Relaxed structures from a DFT study of atomic Cl adsorbed on bare W(110)

They can include metastable forms and reference structures, such as a clean host or a free molecule. Learned potentials proposed many of the starting structures, and made any amorphous part.

A slab (ClW64), relaxed in r2SCAN+rVV10 with the first 32 atoms held:
65
Lattice="10.9511 0 0 -3.6504 10.3248 0 0 0 24" pbc="T T F"
W 0.913 1.291 5
W 3.65 1.291 5
W 6.388 1.291 5
W 9.126 1.291 5
W 0 3.872 5
W 2.738 3.872 5
W 5.476 3.872 5
W 8.213 3.872 5
W -0.913 6.453 5
W 1.825 6.453 5
W 4.563 6.453 5
W 7.301 6.453 5
W -1.825 9.034 5
W 0.913 9.034 5
W 3.65 9.034 5
W 6.388 9.034 5
W 0 0 7.235
W 2.738 0 7.235
W 5.476 0 7.235
W 8.213 0 7.235
W -0.913 2.581 7.235
W 1.825 2.581 7.235
W 4.563 2.581 7.235
W 7.301 2.581 7.235
W -1.825 5.162 7.235
W 0.913 5.162 7.235
W 3.65 5.162 7.235
W 6.388 5.162 7.235
W -2.738 7.744 7.235
W 0 7.744 7.235
W 2.738 7.744 7.235
W 5.476 7.744 7.235
W 0.913 1.29 9.48
W 3.651 1.289 9.477
W 6.387 1.288 9.472
W 9.126 1.291 9.481
W 0 3.872 9.48
W 2.738 3.861 9.469
W 5.472 3.872 9.481
W 8.212 3.873 9.476
W -0.911 6.455 9.471
W 1.832 6.451 9.489
W 4.562 6.454 9.495
W 7.299 6.456 9.481
W -1.823 9.035 9.477
W 0.915 9.033 9.475
W 3.654 9.029 9.489
W 6.399 9.038 9.469
W 5.484 0.001 11.641
W 8.213 0.014 11.631
W -0.904 2.576 11.644
W 1.831 2.584 11.637
W 4.568 2.592 11.64
W 7.301 2.576 11.643
W 6.441 5.126 11.641
W -1.818 5.165 11.643
W 0.901 5.159 11.631
W 0.002 7.736 11.64
W 8.206 7.736 11.64
W -0.91 10.323 11.637
W 7.3 10.319 11.636
W 3.663 5.13 11.675
W 5.512 7.742 11.674
W 2.683 7.783 11.67
Cl 4 6.857 13.56

A slab (ClW64), relaxed in rev-vdW-DF2 with the first 32 atoms held:
65
Lattice="10.9873 0 0 -3.6624 10.3589 0 0 0 24.0792" pbc="T T F"
W 0.916 1.295 5.016
W 3.662 1.295 5.016
W 6.409 1.295 5.016
W 9.156 1.295 5.016
W 0 3.885 5.016
W 2.747 3.885 5.016
W 5.494 3.885 5.016
W 8.24 3.885 5.016
W -0.916 6.474 5.016
W 1.831 6.474 5.016
W 4.578 6.474 5.016
W 7.325 6.474 5.016
W -1.831 9.064 5.016
W 0.916 9.064 5.016
W 3.662 9.064 5.016
W 6.409 9.064 5.016
W 0 0 7.259
W 2.747 0 7.259
W 5.494 0 7.259
W 8.24 0 7.259
W -0.916 2.59 7.259
W 1.831 2.59 7.259
W 4.578 2.59 7.259
W 7.325 2.59 7.259
W -1.831 5.179 7.259
W 0.916 5.179 7.259
W 3.662 5.179 7.259
W 6.409 5.179 7.259
W -2.747 7.77 7.259
W 0 7.77 7.259
W 2.747 7.77 7.259
W 5.494 7.77 7.259
W 0.913 1.295 9.503
W 3.652 1.292 9.496
W 6.405 1.301 9.515
W 9.154 1.297 9.502
W -0.001 3.882 9.499
W 2.748 3.88 9.506
W 5.495 3.884 9.519
W 8.234 3.887 9.515
W -0.916 6.474 9.506
W 1.832 6.474 9.503
W 4.582 6.474 9.507
W 7.324 6.486 9.495
W -1.831 9.064 9.508
W 0.916 9.065 9.507
W 3.664 9.066 9.499
W 6.409 9.066 9.503
W 2.746 0.004 11.668
W 10.983 0.002 11.668
W 7.387 2.545 11.697
W -0.916 2.598 11.672
W 1.84 2.598 11.672
W 4.543 2.597 11.702
W -1.819 5.186 11.661
W 0.909 5.179 11.674
W 3.61 5.217 11.668
W 6.391 5.209 11.703
W -0.007 7.774 11.675
W 2.746 7.775 11.675
W 5.489 7.758 11.671
W 8.235 7.767 11.668
W 1.828 10.345 11.661
W 4.569 10.356 11.672
Cl 6.084 3.467 13.602

A slab (ClW64), relaxed in vdW-DF2 with the first 32 atoms held:
65
Lattice="11.2424 0 0 -3.7475 10.5994 0 0 0 24.6384" pbc="T T F"
W 0.937 1.325 5.133
W 3.747 1.325 5.133
W 6.558 1.325 5.133
W 9.369 1.325 5.133
W 0 3.975 5.133
W 2.811 3.975 5.133
W 5.622 3.975 5.133
W 8.431 3.975 5.133
W -0.937 6.625 5.133
W 1.873 6.625 5.133
W 4.684 6.625 5.133
W 7.495 6.625 5.133
W -1.874 9.274 5.133
W 0.937 9.274 5.133
W 3.747 9.274 5.133
W 6.558 9.274 5.133
W 0 0 7.427
W 2.811 0 7.427
W 5.622 0 7.427
W 8.431 0 7.427
W -0.937 2.65 7.427
W 1.873 2.65 7.427
W 4.684 2.65 7.427
W 7.495 2.65 7.427
W -1.874 5.299 7.427
W 0.937 5.299 7.427
W 3.747 5.299 7.427
W 6.558 5.299 7.427
W -2.811 7.95 7.427
W 0 7.95 7.427
W 2.811 7.95 7.427
W 5.622 7.95 7.427
W 0.934 1.325 9.727
W 3.738 1.324 9.725
W 6.555 1.331 9.741
W 9.366 1.327 9.724
W -0.001 3.971 9.722
W 2.812 3.971 9.729
W 5.624 3.973 9.75
W 8.425 3.975 9.741
W -0.937 6.625 9.73
W 1.874 6.624 9.726
W 4.689 6.624 9.73
W 7.493 6.635 9.724
W -1.873 9.274 9.733
W 0.937 9.275 9.732
W 3.75 9.276 9.722
W 6.558 9.276 9.727
W 2.808 -0.001 11.946
W 11.236 0.004 11.943
W -0.938 2.659 11.946
W 1.884 2.656 11.947
W -1.856 5.313 11.934
W 0.932 5.297 11.949
W 3.694 5.338 11.942
W 5.619 7.937 11.946
W -2.811 7.951 11.946
W 2.812 7.954 11.95
W 1.866 10.578 11.934
W 4.674 10.597 11.946
W 7.57 2.597 11.976
W 4.636 2.654 11.977
W 6.539 5.343 11.978
W -0.008 7.954 11.953
Cl 6.276 3.511 13.989

A slab (ClW64), relaxed in RPBE with the first 32 atoms held:
65
Lattice="11.0749 0 0 -3.6916 10.4415 0 0 0 24.2712" pbc="T T F"
W 0.923 1.306 5.057
W 3.691 1.306 5.057
W 6.46 1.306 5.057
W 9.229 1.306 5.057
W 0 3.916 5.057
W 2.769 3.916 5.057
W 5.538 3.916 5.057
W 8.306 3.916 5.057
W -0.923 6.526 5.057
W 1.846 6.526 5.057
W 4.615 6.526 5.057
W 7.383 6.526 5.057
W -1.846 9.136 5.057
W 0.923 9.136 5.057
W 3.691 9.136 5.057
W 6.46 9.136 5.057
W 0 0 7.317
W 2.769 0 7.317
W 5.538 0 7.317
W 8.306 0 7.317
W -0.923 2.61 7.317
W 1.846 2.61 7.317
W 4.615 2.61 7.317
W 7.384 2.61 7.317
W -1.846 5.22 7.317
W 0.923 5.22 7.317
W 3.691 5.22 7.317
W 6.46 5.22 7.317
W -2.769 7.831 7.317
W 0 7.831 7.317
W 2.769 7.831 7.317
W 5.538 7.831 7.317
W 0.921 1.305 9.582
W 3.682 1.303 9.576
W 6.456 1.311 9.595
W 9.227 1.308 9.581
W -0.001 3.913 9.577
W 2.77 3.911 9.585
W 5.539 3.914 9.601
W 8.3 3.917 9.595
W -0.922 6.526 9.585
W 1.847 6.525 9.582
W 4.619 6.525 9.586
W 7.383 6.537 9.575
W -1.846 9.136 9.586
W 0.923 9.136 9.586
W 3.693 9.139 9.577
W 6.46 9.138 9.582
W 2.769 0.004 11.761
W 11.072 0.002 11.76
W -0.924 2.619 11.764
W 1.855 2.618 11.765
W 4.58 2.615 11.797
W 7.442 2.568 11.796
W -1.831 5.227 11.754
W 0.918 5.22 11.766
W 3.641 5.257 11.762
W 6.444 5.25 11.798
W -0.007 7.836 11.768
W 2.768 7.835 11.767
W 5.533 7.819 11.764
W 8.302 7.829 11.761
W 1.844 10.425 11.754
W 4.606 10.44 11.764
Cl 6.142 3.488 13.736
